Relaxed point defects in Ba3SiS5 (Pnma)

Each is one defect in a periodic cell, named by the atoms that it adds and removes. Nearby atoms may have rearranged, and its site needn't be the most stable one. Unless it was free, the lattice is the bulk crystal's, which may come from another functional.

In in place of one Si atom (Ba24InS40Si7, charge +1), relaxed in r2SCAN+rVV10:
72
Lattice="0 -9.4776 -8.5448 0 9.4776 -8.5448 11.941 0 -8.5448" pbc="T T T"
Ba 9.753 -0.277 -21.996
S 11.716 2.369 -21.637
S 8.634 2.368 -20.122
S 8.774 -2.288 -19.875
Si 10.731 2.369 -19.768
S 5.239 0.601 -19.648
S 11.277 0.622 -18.749
S 11.275 4.116 -18.748
S 11.25 -5.366 -18.6
Ba 11.689 -2.351 -18.05
Ba 8.105 -4.696 -18.03
Ba 11.687 7.09 -18.049
Ba 8.126 0.19 -17.738
Ba 8.125 4.548 -17.739
S 6.027 -2.374 -17.266
S 5.895 2.369 -16.886
Ba 3.819 -0.218 -16.41
S 8.431 -7.106 -15.952
S 9.233 -2.401 -15.862
S 9.234 7.136 -15.863
S 9.153 2.369 -15.555
Si 7.134 -2.4 -15.476
S 0.637 -0.614 -15.483
Si 7.135 7.135 -15.477
Si 1.149 -2.375 -14.461
S 6.65 -0.641 -14.453
S 6.65 5.378 -14.454
S 6.642 -4.169 -14.447
S 3.169 2.37 -14.339
S 3.243 -2.377 -14.086
Ba 6.264 2.367 -13.79
Ba 9.781 -0.166 -13.551
Ba 9.782 4.903 -13.551
Ba 6.094 -7.11 -13.534
Ba 9.752 -4.463 -13.45
S 11.862 2.367 -12.917
S 0.058 -2.39 -12.667
Ba 2.123 -4.911 -12.121
Ba 2.194 0.19 -12.115
Ba 2.194 4.55 -12.113
Ba 5.677 -2.49 -11.939
Ba 5.68 7.229 -11.943
S 8.676 2.368 -11.559
S 5.479 0.372 -11.375
S 5.486 4.364 -11.382
S 8.773 -2.451 -11.33
S 5.24 -5.341 -11.104
Si 10.757 2.368 -11.125
In 5.041 2.371 -10.245
Si 4.761 -7.108 -10.092
S 2.783 -2.368 -10.088
S 11.248 0.628 -10.05
S 2.784 7.104 -10.087
S 2.665 -7.108 -9.775
S 2.697 2.371 -9.655
Ba 8.102 -0.042 -9.482
S 6.027 -2.367 -8.722
S 6.406 2.371 -8.01
Ba 3.821 -4.521 -7.867
Ba 3.8 -0.211 -7.87
Ba 3.8 4.947 -7.861
Ba 0.461 -7.108 -7.58
Ba 0.275 2.369 -7.599
S 0.65 -0.609 -6.961
S 0.649 5.348 -6.958
S 0.637 -4.124 -6.942
Si 1.149 -2.363 -5.918
S 6.645 -0.571 -5.906
S 3.171 2.369 -5.818
S 3.243 -2.362 -5.545
S 0.058 -2.347 -4.125
Ba 2.124 0.172 -3.578

In in place of one Si atom (Ba24InS40Si7, charge +3), relaxed in r2SCAN+rVV10:
72
Lattice="0 -9.4776 -8.5448 0 9.4776 -8.5448 11.941 0 -8.5448" pbc="T T T"
Ba 9.73 -0.32 -21.967
S 11.668 2.335 -21.704
S 8.645 2.313 -20.113
S 8.731 -2.346 -19.809
Si 10.743 2.361 -19.807
S 5.232 0.554 -19.714
S 11.285 4.13 -18.824
S 11.4 0.675 -18.748
S 11.284 -5.336 -18.623
Ba 11.747 -2.292 -18.063
Ba 11.736 7.06 -18.056
Ba 8.142 4.49 -17.766
Ba 8.369 -4.516 -17.707
Ba 8.147 0.189 -17.749
S 6.058 -2.338 -17.205
S 5.873 2.342 -16.966
Ba 3.757 -0.218 -16.486
S 8.747 -7.143 -15.776
S 9.242 -2.266 -15.76
S 9.19 6.968 -15.751
S 0.575 -0.614 -15.523
S 9.139 2.367 -15.54
Si 7.13 -2.349 -15.389
Si 7.085 6.988 -15.325
Si 1.136 -2.334 -14.455
S 6.693 -4.174 -14.436
S 3.138 2.378 -14.396
S 6.577 -0.646 -14.319
S 6.573 5.291 -14.191
S 3.23 -2.281 -14.074
Ba 6.179 2.302 -13.972
Ba 6.107 -7.153 -13.552
Ba 9.735 -0.141 -13.496
Ba 9.787 4.927 -13.494
Ba 9.75 -4.441 -13.401
S 11.767 2.374 -12.926
S 0.06 -2.358 -12.654
Ba 1.938 4.627 -12.383
Ba 2.128 -4.893 -12.181
Ba 2.202 0.256 -12.176
Ba 5.684 -2.501 -11.886
Ba 5.565 7.089 -11.811
S 8.582 2.49 -11.599
S 8.774 -2.446 -11.267
S 5.213 -5.383 -11.181
Si 10.786 2.392 -11.083
S 5.304 0.292 -10.93
S 4.665 4.025 -10.782
In 6.36 2.306 -10.439
Si 4.727 -7.15 -10.174
S 2.807 -2.362 -10.128
S 11.158 0.618 -10.082
S 2.779 7.11 -10.142
S 3.06 2.902 -10.048
S 2.63 -7.137 -9.85
Ba 8.203 -0.3 -9.21
S 6.037 -2.567 -8.603
Ba 3.878 -0.219 -7.955
S 6.809 2.398 -7.994
Ba 3.741 -4.566 -7.921
Ba 3.81 5.015 -7.783
Ba 0.421 -7.112 -7.618
Ba 0.245 2.43 -7.642
S 0.572 -4.091 -6.953
S 0.675 -0.538 -7.013
S 0.671 5.36 -6.921
Si 1.127 -2.3 -5.976
S 3.186 2.368 -5.973
S 6.613 -0.658 -5.854
S 3.224 -2.362 -5.603
S 0.025 -2.254 -4.175
Ba 2.145 0.173 -3.674

In in place of one Si atom (Ba24InS40Si7, atomic moments summing to 0.6 μB), relaxed in r2SCAN+rVV10:
72
Lattice="0 -9.4776 -8.5448 0 9.4776 -8.5448 11.941 0 -8.5448" pbc="T T T"
Ba 9.772 -0.236 -21.988
S 11.785 2.37 -21.552
S 8.628 2.367 -20.085
S 8.78 -2.335 -19.837
S 5.254 0.608 -19.692
Si 10.726 2.368 -19.726
S 11.28 -5.358 -18.655
S 11.228 0.606 -18.71
S 11.225 4.129 -18.707
Ba 11.671 -2.358 -18.047
Ba 11.671 7.096 -18.048
Ba 8.116 -4.816 -17.89
Ba 8.113 0.182 -17.722
Ba 8.111 4.554 -17.725
S 6.034 -2.396 -17.255
S 5.883 2.367 -16.904
Ba 3.816 -0.215 -16.417
S 9.244 -2.392 -15.841
S 9.246 7.128 -15.842
S 9.037 -7.106 -15.558
Si 7.144 -2.392 -15.469
S 0.66 -0.616 -15.493
S 9.127 2.368 -15.535
Si 7.145 7.129 -15.47
Si 1.163 -2.377 -14.467
S 6.653 -0.63 -14.461
S 6.653 5.366 -14.462
S 6.661 -4.153 -14.429
S 3.155 2.369 -14.357
S 3.258 -2.395 -14.096
Ba 6.241 2.367 -13.77
Ba 6.175 -7.11 -13.639
Ba 9.77 -0.179 -13.505
Ba 9.771 4.914 -13.506
Ba 9.77 -4.505 -13.444
S 11.874 2.366 -12.949
S 0.072 -2.381 -12.671
Ba 2.139 -4.914 -12.127
Ba 2.203 0.185 -12.12
Ba 2.205 4.554 -12.119
Ba 5.712 -2.463 -11.915
Ba 5.713 7.2 -11.916
S 8.69 2.367 -11.552
S 5.445 0.394 -11.389
S 5.452 4.341 -11.393
S 8.78 -2.405 -11.292
Si 10.778 2.367 -11.155
S 5.256 -5.35 -11.147
In 4.93 2.37 -10.205
Si 4.763 -7.11 -10.126
S 2.78 -2.382 -10.083
S 11.278 0.617 -10.106
S 2.78 7.116 -10.081
S 2.668 -7.109 -9.78
S 2.55 2.369 -9.738
Ba 8.114 0.077 -9.343
S 6.034 -2.344 -8.711
S 6.228 2.371 -8.135
Ba 3.818 -4.526 -7.871
Ba 3.81 -0.159 -7.872
Ba 3.812 4.895 -7.867
Ba 0.342 -7.109 -7.579
Ba 0.249 2.368 -7.594
S 0.659 -4.123 -6.95
S 0.652 -0.609 -6.955
S 0.65 5.346 -6.955
Si 1.163 -2.364 -5.922
S 6.665 -0.587 -5.886
S 3.173 2.368 -5.808
S 3.258 -2.347 -5.551
S 0.072 -2.361 -4.127
Ba 2.141 0.172 -3.584

In in place of one Si atom (Ba24InS40Si7, charge +2, atomic moments summing to 0.6 μB), relaxed in r2SCAN+rVV10:
72
Lattice="0 -9.4776 -8.5448 0 9.4776 -8.5448 11.941 0 -8.5448" pbc="T T T"
Ba 9.761 -0.267 -22.009
S 11.736 2.37 -21.637
S 8.648 2.371 -20.13
S 8.785 -2.286 -19.88
Si 10.744 2.37 -19.767
S 5.234 0.594 -19.634
S 11.28 0.621 -18.747
S 11.283 4.119 -18.746
S 11.249 -5.363 -18.619
Ba 8.097 -4.707 -18.035
Ba 11.66 -2.35 -18.028
Ba 11.659 7.09 -18.026
Ba 8.12 0.194 -17.748
Ba 8.12 4.543 -17.748
S 6.007 -2.374 -17.29
S 5.879 2.367 -16.865
Ba 3.818 -0.202 -16.386
S 8.421 -7.106 -15.949
S 9.215 -2.399 -15.879
S 9.222 7.137 -15.878
S 9.143 2.368 -15.555
Si 7.116 -2.4 -15.493
S 0.641 -0.615 -15.478
Si 7.123 7.138 -15.494
S 6.637 -4.172 -14.464
S 6.646 -0.637 -14.471
S 6.648 5.376 -14.473
Si 1.157 -2.373 -14.449
S 3.17 2.369 -14.345
S 3.249 -2.377 -14.077
Ba 6.284 2.369 -13.78
Ba 9.785 -0.173 -13.55
Ba 9.784 4.91 -13.552
Ba 6.106 -7.112 -13.518
Ba 9.759 -4.472 -13.466
S 11.854 2.368 -12.937
S 0.085 -2.383 -12.637
Ba 2.125 -4.932 -12.125
Ba 2.196 0.199 -12.111
Ba 2.199 4.538 -12.111
Ba 5.702 -2.495 -11.964
Ba 5.705 7.233 -11.97
S 8.674 2.367 -11.569
S 5.466 0.368 -11.382
S 5.473 4.371 -11.388
S 8.788 -2.453 -11.333
S 5.238 -5.34 -11.091
Si 10.755 2.368 -11.14
In 5.047 2.372 -10.247
Si 4.757 -7.11 -10.084
S 2.79 -2.367 -10.087
S 11.249 0.623 -10.072
S 2.793 7.097 -10.088
S 2.661 -7.11 -9.766
S 2.706 2.372 -9.641
Ba 8.096 -0.03 -9.487
S 6.014 -2.366 -8.746
S 6.398 2.371 -8.006
Ba 3.819 -4.535 -7.843
Ba 3.807 -0.185 -7.833
Ba 3.807 4.917 -7.823
Ba 0.425 -7.108 -7.603
Ba 0.267 2.369 -7.605
S 0.638 -4.122 -6.931
S 0.647 -0.611 -6.941
S 0.65 5.351 -6.944
Si 1.157 -2.365 -5.903
S 6.643 -0.567 -5.923
S 3.171 2.368 -5.81
S 3.249 -2.361 -5.532
S 0.089 -2.355 -4.088
Ba 2.128 0.196 -3.587

Bi in place of one S atom (Ba24BiS39Si8, charge -1), loosely relaxed in r2SCAN+rVV10:
72
Lattice="0 -9.4776 -8.5448 0 9.4776 -8.5448 11.941 0 -8.5448" pbc="T T T"
Ba 9.79 -0.175 -22.02
S 11.867 2.366 -21.478
S 8.627 2.37 -20.073
S 8.756 -2.374 -19.82
S 5.314 0.601 -19.798
Si 10.73 2.368 -19.716
S 11.293 -5.343 -18.711
S 11.229 0.612 -18.665
S 11.231 4.124 -18.666
Ba 11.653 -2.366 -18.065
Ba 11.652 7.102 -18.066
Ba 8.114 0.178 -17.751
Ba 8.135 -4.927 -17.749
Ba 8.113 4.557 -17.749
S 6.064 -2.395 -17.237
S 5.934 2.365 -16.991
Ba 3.819 -0.219 -16.483
S 9.246 -2.389 -15.818
S 9.249 7.123 -15.813
S 9.13 -7.108 -15.51
S 0.595 -0.646 -15.547
S 9.169 2.367 -15.549
Si 7.154 -2.377 -15.439
Si 7.154 7.114 -15.442
Si 1.148 -2.364 -14.493
S 6.638 -4.126 -14.398
S 6.654 -0.623 -14.415
S 6.643 5.358 -14.427
Bi 3.18 2.365 -14.323
S 3.242 -2.375 -14.109
Ba 6.251 -7.11 -13.778
Ba 6.372 2.365 -13.758
Ba 9.792 -4.564 -13.475
Ba 9.787 -0.192 -13.485
Ba 9.783 4.928 -13.485
S 11.879 2.368 -12.98
S 0.056 -2.385 -12.692
Ba 2.17 -4.918 -12.176
Ba 2.112 0.138 -12.051
Ba 2.113 4.603 -12.052
Ba 5.682 -2.354 -11.875
Ba 5.682 7.09 -11.875
S 8.701 2.369 -11.526
S 8.758 -2.366 -11.274
S 5.316 -5.342 -11.249
S 5.349 0.597 -11.159
Si 10.796 2.369 -11.182
S 5.354 4.139 -11.165
Si 4.815 -7.11 -10.219
S 11.292 0.603 -10.167
Si 4.823 2.371 -10.178
S 2.791 -2.372 -10.108
S 2.79 7.111 -10.105
S 2.716 -7.11 -9.889
S 2.727 2.372 -9.78
Ba 8.137 0.188 -9.198
S 6.067 -2.343 -8.697
S 5.916 2.371 -8.374
Ba 3.825 -4.523 -7.933
Ba 3.825 -0.176 -7.881
Ba 3.822 4.916 -7.879
Ba 0.244 -7.107 -7.623
Ba 0.282 2.37 -7.601
S 0.6 -4.09 -7.003
S 0.66 -0.599 -6.973
S 0.657 5.339 -6.97
Si 1.152 -2.372 -5.951
S 6.638 -0.615 -5.855
S 3.182 2.37 -5.829
S 3.245 -2.359 -5.565
S 0.058 -2.351 -4.149
Ba 2.171 0.181 -3.634

Bi in place of one S atom (Ba24BiS39Si8, charge +1), loosely relaxed in r2SCAN+rVV10:
72
Lattice="0 -9.4776 -8.5448 0 9.4776 -8.5448 11.941 0 -8.5448" pbc="T T T"
Ba 9.827 -0.167 -22.04
S 8.797 2.37 -20.113
S 8.78 -2.328 -19.808
Si 10.909 2.369 -19.781
S 5.356 0.634 -19.505
S 11.274 -5.326 -18.792
S 11.358 0.607 -18.741
S 11.359 4.129 -18.739
Ba 11.644 -2.369 -18.067
Ba 11.643 7.106 -18.068
Ba 8.147 -4.936 -17.764
Ba 8.146 0.158 -17.736
Ba 8.149 4.581 -17.735
S 6.08 -2.487 -17.238
Ba 3.762 -0.468 -16.569
S 5.283 2.365 -16.508
S 9.242 -2.407 -15.818
S 9.243 7.14 -15.814
S 0.643 -0.639 -15.557
S 9.118 2.368 -15.62
S 9.093 -7.109 -15.511
Si 7.149 -2.412 -15.426
Si 7.149 7.148 -15.426
Bi 3.241 2.368 -14.65
Si 1.151 -2.379 -14.507
S 6.628 5.368 -14.453
S 6.645 -4.15 -14.352
S 6.635 -0.633 -14.447
S 3.25 -2.424 -14.11
Ba 6.281 -7.11 -13.668
Ba 6.514 2.367 -13.691
Ba 9.828 -4.575 -13.499
Ba 9.797 -0.23 -13.488
Ba 9.795 4.965 -13.486
S 11.864 2.368 -13.052
S 0.108 2.37 -13.042
S 0.073 -2.371 -12.7
Ba 2.156 -4.916 -12.213
Ba 2.213 0.055 -12.08
Ba 2.216 4.68 -12.083
Ba 5.718 -2.379 -11.869
Ba 5.717 7.115 -11.87
S 8.71 2.367 -11.541
S 8.781 -2.416 -11.264
S 5.371 0.609 -11.229
Si 10.806 2.368 -11.249
S 5.374 4.127 -11.229
S 5.356 -5.375 -10.956
S 2.787 -2.303 -10.156
S 11.276 0.585 -10.246
Si 4.858 2.368 -10.205
S 2.785 7.04 -10.156
S 2.525 -7.111 -9.954
Si 4.608 -7.11 -10.035
S 2.754 2.37 -9.852
Ba 8.15 0.194 -9.217
S 6.083 -2.249 -8.695
S 5.926 2.367 -8.387
Ba 3.769 -4.27 -8.023
Ba 3.83 -0.1 -7.854
Ba 3.832 4.836 -7.851
Ba 0.109 -7.108 -7.744
Ba 0.269 2.368 -7.641
S 0.649 -4.099 -7.015
S 0.648 -0.592 -6.979
S 0.647 5.33 -6.98
Si 1.154 -2.361 -5.963
S 6.647 -0.591 -5.806
S 3.232 2.371 -5.789
S 3.252 -2.313 -5.565
S 0.075 -2.37 -4.157
Ba 2.157 0.176 -3.672

Bi in place of one S atom (Ba24BiS39Si8, charge +3, atomic moments summing to 1.3 μB), loosely relaxed in r2SCAN+rVV10:
72
Lattice="0 -9.4776 -8.5448 0 9.4776 -8.5448 11.941 0 -8.5448" pbc="T T T"
Ba 9.787 -0.172 -21.993
S 8.78 2.37 -20.085
S 8.791 -2.354 -19.812
Si 10.887 2.37 -19.747
S 5.334 0.634 -19.419
S 11.272 -5.33 -18.785
S 11.343 0.603 -18.71
S 11.345 4.135 -18.707
Ba 11.635 -2.401 -18.032
Ba 11.637 7.137 -18.032
Ba 8.144 -4.956 -17.801
Ba 8.198 0.108 -17.738
Ba 8.2 4.632 -17.736
S 6.101 -2.59 -17.269
Ba 3.85 -0.635 -16.611
S 5.24 2.369 -16.432
Ba 11.816 -7.109 -16.275
S 9.249 -2.457 -15.811
S 9.251 7.197 -15.811
S 9.129 2.368 -15.639
S 8.99 -7.108 -15.496
S 0.802 -0.533 -15.474
Si 7.15 -2.458 -15.443
Si 7.152 7.198 -15.441
Bi 3.192 2.37 -14.757
Si 1.194 -2.359 -14.468
S 6.625 -0.637 -14.534
S 6.63 5.376 -14.533
S 6.623 -4.158 -14.328
S 3.28 -2.437 -14.059
Ba 6.274 -7.108 -13.652
Ba 6.66 2.37 -13.734
Ba 9.785 -4.567 -13.452
Ba 9.818 -0.253 -13.501
Ba 9.819 4.991 -13.498
S 0.068 2.371 -13.031
S 11.88 2.367 -13.047
S 0.071 -2.361 -12.687
Ba 2.141 -4.918 -12.167
Ba 2.109 0.015 -11.972
Ba 2.109 4.724 -11.969
Ba 5.736 -2.359 -11.878
Ba 5.734 7.097 -11.878
S 8.722 2.366 -11.552
S 5.25 0.649 -11.437
S 5.253 4.088 -11.433
S 8.789 -2.386 -11.267
Si 10.816 2.367 -11.254
S 5.336 -5.372 -10.872
Si 4.791 2.367 -10.313
S 11.274 0.588 -10.239
S 2.777 -2.292 -10.14
S 2.777 7.031 -10.14
Si 4.568 -7.108 -9.999
S 2.709 2.369 -9.85
S 2.493 -7.108 -9.787
Ba 8.146 0.212 -9.256
S 6.1 -2.147 -8.721
S 5.897 2.367 -8.517
Ba 3.848 -4.107 -8.068
Ba 3.819 -0.056 -7.8
Ba 3.821 4.793 -7.8
Ba 0.273 2.368 -7.617
S 0.644 -0.647 -6.974
S 0.643 5.385 -6.974
S 0.797 -4.206 -6.932
Si 1.192 -2.382 -5.924
S 6.627 -0.58 -5.78
S 3.231 2.37 -5.746
S 3.278 -2.306 -5.514
S 0.069 -2.379 -4.143
Ba 2.142 0.176 -3.623

Bi in place of one S atom (Ba24BiS39Si8, atomic moments summing to 0.7 μB), loosely relaxed in r2SCAN+rVV10:
72
Lattice="0 -9.4776 -8.5448 0 9.4776 -8.5448 11.941 0 -8.5448" pbc="T T T"
Ba 9.797 -0.178 -22.03
S 8.706 2.369 -20.102
S 8.764 -2.358 -19.811
S 5.321 0.609 -19.737
Si 10.809 2.369 -19.734
S 11.274 -5.336 -18.746
S 11.279 0.612 -18.684
S 11.28 4.125 -18.683
Ba 11.631 -2.367 -18.057
Ba 11.631 7.104 -18.059
Ba 8.127 -4.926 -17.75
Ba 8.111 0.197 -17.741
Ba 8.111 4.54 -17.742
S 6.06 -2.407 -17.24
S 5.808 2.366 -16.885
Ba 3.786 -0.299 -16.531
S 9.236 -2.381 -15.821
S 9.237 7.116 -15.817
S 9.115 -7.109 -15.518
S 0.609 -0.636 -15.55
S 9.153 2.369 -15.544
Si 7.144 -2.378 -15.438
Si 7.144 7.115 -15.439
Si 1.15 -2.362 -14.495
S 6.636 -4.129 -14.393
S 6.639 -0.617 -14.423
Bi 3.151 2.368 -14.362
S 6.63 5.353 -14.43
S 3.245 -2.373 -14.104
Ba 6.261 -7.109 -13.751
Ba 6.413 2.367 -13.722
Ba 9.798 -4.562 -13.487
Ba 9.792 -0.211 -13.486
Ba 9.791 4.947 -13.486
S 0.001 2.369 -12.973
S 11.874 2.369 -13.005
S 0.064 -2.376 -12.689
Ba 2.166 -4.921 -12.189
Ba 2.148 0.07 -12.005
Ba 2.15 4.669 -12.006
Ba 5.706 -2.364 -11.875
Ba 5.705 7.101 -11.874
S 8.693 2.369 -11.538
S 8.766 -2.385 -11.265
S 5.323 -5.349 -11.19
S 5.348 0.601 -11.181
Si 10.79 2.369 -11.212
S 5.35 4.136 -11.181
Si 4.771 -7.109 -10.174
S 11.274 0.596 -10.201
Si 4.829 2.369 -10.178
S 2.785 -2.361 -10.105
S 2.782 7.098 -10.103
S 2.672 -7.109 -9.887
S 2.732 2.371 -9.793
Ba 8.129 0.186 -9.203
S 6.063 -2.328 -8.699
S 5.917 2.368 -8.374
Ba 3.793 -4.441 -7.981
Ba 3.83 -0.155 -7.852
Ba 3.83 4.893 -7.85
Ba 0.168 -7.108 -7.69
Ba 0.277 2.369 -7.602
S 0.615 -4.102 -7.006
S 0.66 -0.602 -6.967
S 0.658 5.341 -6.967
Si 1.153 -2.376 -5.95
S 6.637 -0.612 -5.848
S 3.192 2.371 -5.818
S 3.247 -2.363 -5.559
S 0.065 -2.363 -4.145
Ba 2.167 0.183 -3.647

Bi in place of one S atom (Ba24BiS39Si8, charge +2, atomic moments summing to 0.7 μB), loosely relaxed in r2SCAN+rVV10:
72
Lattice="0 -9.4776 -8.5448 0 9.4776 -8.5448 11.941 0 -8.5448" pbc="T T T"
Ba 9.813 -0.174 -22.023
S 8.797 2.366 -20.1
S 8.786 -2.34 -19.81
Si 10.907 2.364 -19.766
S 5.353 0.638 -19.466
S 11.273 -5.337 -18.796
S 11.359 0.596 -18.729
S 11.363 4.124 -18.723
Ba 11.641 -2.397 -18.051
Ba 11.641 7.108 -18.056
Ba 8.136 -4.941 -17.784
Ba 8.175 0.136 -17.738
Ba 8.181 4.599 -17.736
S 6.082 -2.508 -17.249
Ba 3.765 -0.515 -16.611
S 5.245 2.391 -16.469
S 9.243 -2.427 -15.812
S 9.248 7.165 -15.816
S 9.118 2.368 -15.635
S 9.067 -7.109 -15.504
S 0.681 -0.615 -15.537
Si 7.144 -2.422 -15.433
Si 7.154 7.176 -15.438
Bi 3.174 2.407 -14.74
Si 1.166 -2.373 -14.493
S 6.625 -0.621 -14.485
S 6.622 5.379 -14.497
S 6.632 -4.15 -14.347
S 3.264 -2.398 -14.094
Ba 6.287 -7.108 -13.661
Ba 6.593 2.396 -13.703
Ba 9.812 -4.579 -13.482
Ba 9.8 -0.244 -13.495
Ba 9.801 4.976 -13.498
S 11.87 2.368 -13.063
S 0.102 2.368 -13.038
S 0.074 -2.368 -12.694
Ba 2.15 -4.914 -12.211
Ba 2.159 0.03 -12.011
Ba 2.187 4.707 -11.997
Ba 5.733 -2.369 -11.879
Ba 5.735 7.113 -11.873
S 8.713 2.368 -11.548
S 8.784 -2.412 -11.273
S 5.318 0.638 -11.325
Si 10.807 2.364 -11.266
S 5.348 4.126 -11.268
S 5.354 -5.374 -10.912
S 11.27 0.573 -10.27
Si 4.839 2.371 -10.234
S 2.786 7.051 -10.151
S 2.789 -2.297 -10.149
Si 4.577 -7.11 -10.029
S 2.501 -7.107 -9.927
S 2.741 2.369 -9.844
Ba 8.152 0.203 -9.245
S 6.096 -2.195 -8.715
S 5.924 2.353 -8.427
Ba 3.831 -4.181 -8.064
Ba 0.011 -7.143 -7.767
Ba 3.832 -0.077 -7.825
Ba 3.84 4.826 -7.831
Ba 0.271 2.357 -7.632
S 0.764 -4.189 -6.969
S 0.658 -0.642 -6.984
S 0.664 5.341 -6.973
Si 1.189 -2.391 -5.943
S 6.641 -0.583 -5.796
S 3.238 2.369 -5.767
S 3.281 -2.322 -5.541
S 0.078 -2.394 -4.158
Ba 2.149 0.171 -3.664

Na in place of one Ba atom (Ba23NaS40Si8, charge -1), relaxed in r2SCAN+rVV10:
72
Lattice="0 -9.4776 -8.5448 0 9.4776 -8.5448 11.941 0 -8.5448" pbc="T T T"
Ba 9.81 -0.142 -22.081
S 11.876 2.368 -21.557
S 8.711 2.369 -20.092
S 8.766 -2.355 -19.808
S 5.328 0.621 -19.808
Si 10.82 2.37 -19.743
S 11.309 0.618 -18.683
S 11.309 4.121 -18.683
S 11.303 -5.363 -18.635
Ba 11.677 -2.387 -18.055
Ba 11.678 7.126 -18.052
Ba 8.151 0.19 -17.763
Ba 8.149 4.551 -17.765
Ba 8.14 -4.918 -17.737
S 6.022 -2.306 -17.221
S 5.907 2.369 -16.975
Ba 3.734 -0.09 -16.404
Na 11.819 -7.109 -16.217
S 9.231 -2.356 -15.816
S 9.231 7.095 -15.817
S 9.113 -7.109 -15.539
S 0.647 -0.526 -15.497
S 9.17 2.371 -15.537
Si 7.135 -2.348 -15.439
Si 7.134 7.087 -15.439
Si 1.149 -2.302 -14.497
S 6.625 -4.116 -14.428
S 6.651 -0.609 -14.372
S 6.65 5.348 -14.372
S 3.278 2.371 -14.283
S 3.253 -2.336 -14.114
Ba 6.262 -7.108 -13.799
Ba 6.302 2.369 -13.764
Ba 9.811 -4.597 -13.535
Ba 9.795 -0.192 -13.447
Ba 9.797 4.932 -13.449
S 11.879 2.368 -12.939
S 0.07 -2.345 -12.688
Ba 2.165 -4.913 -12.168
Ba 2.169 0.205 -12.188
Ba 2.167 4.535 -12.187
Ba 5.691 -2.375 -11.854
Ba 5.692 7.114 -11.855
S 8.699 2.37 -11.514
S 5.329 -5.359 -11.264
S 8.766 -2.384 -11.263
S 5.328 0.606 -11.205
S 5.329 4.135 -11.204
Si 10.802 2.369 -11.124
Si 4.796 -7.107 -10.225
Si 4.81 2.371 -10.191
S 2.799 -2.379 -10.113
S 11.302 0.626 -10.085
S 2.8 7.119 -10.113
S 2.71 -7.107 -9.839
S 2.714 2.371 -9.828
Ba 8.141 0.18 -9.191
S 6.022 -2.43 -8.676
S 5.9 2.369 -8.398
Ba 3.735 -4.647 -7.859
Ba 3.809 -0.218 -7.905
Ba 3.809 4.958 -7.904
Ba 0.293 2.371 -7.573
S 0.647 -4.212 -6.951
S 0.664 -0.649 -6.962
S 0.663 5.388 -6.962
Si 1.15 -2.436 -5.951
S 6.626 -0.622 -5.883
S 3.178 2.369 -5.851
S 3.253 -2.401 -5.569
S 0.07 -2.39 -4.142
Ba 2.166 0.176 -3.624

Na in place of one Ba atom (Ba23NaS40Si8, charge +1), relaxed in r2SCAN+rVV10:
72
Lattice="0 -9.4776 -8.5448 0 9.4776 -8.5448 11.941 0 -8.5448" pbc="T T T"
Ba 9.867 -0.344 -21.939
S 11.8 2.327 -21.62
S 8.662 2.332 -20.223
S 8.782 -2.427 -19.83
Si 10.758 2.331 -19.803
S 5.204 0.627 -19.737
S 11.255 0.573 -18.746
S 11.26 4.077 -18.743
S 11.041 -5.769 -17.951
Ba 11.674 -2.458 -18.017
Ba 11.699 7.053 -18.025
Ba 7.949 -4.768 -17.877
Ba 8.124 0.204 -17.764
Ba 8.122 4.539 -17.819
S 5.998 -2.284 -17.22
S 5.889 2.371 -16.933
S 9.972 -6.651 -16.386
Ba 3.742 -0.14 -16.418
S 9.238 7.085 -15.866
S 9.225 -2.325 -15.849
S 9.155 2.355 -15.532
Si 7.151 7.127 -15.454
Si 7.137 -2.356 -15.444
S 0.606 -0.576 -15.443
S 6.699 -4.19 -14.491
Si 1.156 -2.361 -14.485
S 6.63 -0.63 -14.368
S 6.597 5.402 -14.39
S 3.233 2.361 -14.3
S 3.266 -2.35 -14.127
Ba 6.248 2.375 -13.776
Ba 6.033 -7.113 -13.707
Ba 9.729 4.899 -13.593
Ba 9.858 -4.51 -13.544
Ba 9.788 -0.168 -13.473
S 0.1 -2.493 -12.652
S 11.87 2.717 -12.688
Ba 2.311 -4.845 -12.191
Ba 2.157 0.181 -12.169
Ba 2.14 4.52 -12.182
Ba 5.685 -2.386 -11.889
Ba 5.649 7.153 -11.877
S 8.626 2.425 -11.523
S 8.734 -2.42 -11.316
S 5.326 -5.352 -11.189
S 5.33 0.604 -11.217
S 5.288 4.135 -11.203
Si 10.674 2.295 -11.029
S 11.168 0.419 -10.327
Si 4.837 2.356 -10.171
Si 4.733 -7.087 -10.143
S 2.791 -2.372 -10.091
S 2.79 7.114 -10.115
S 2.644 -7.026 -9.763
S 2.736 2.351 -9.802
Ba 8.119 0.088 -9.332
S 6.03 -2.359 -8.687
S 5.948 2.345 -8.368
Ba 3.79 -0.196 -7.903
Ba 3.793 4.953 -7.944
Ba 3.796 -4.55 -7.834
Ba 0.264 2.362 -7.596
Na 0.84 -7.143 -7.193
S 0.629 -0.628 -6.952
S 0.682 5.347 -6.978
S 0.701 -4.179 -6.908
Si 1.17 -2.389 -5.92
S 6.775 -0.53 -5.901
S 3.087 2.367 -5.827
S 3.264 -2.318 -5.532
S 0.075 -2.367 -4.123
Ba 2.069 0.232 -3.573
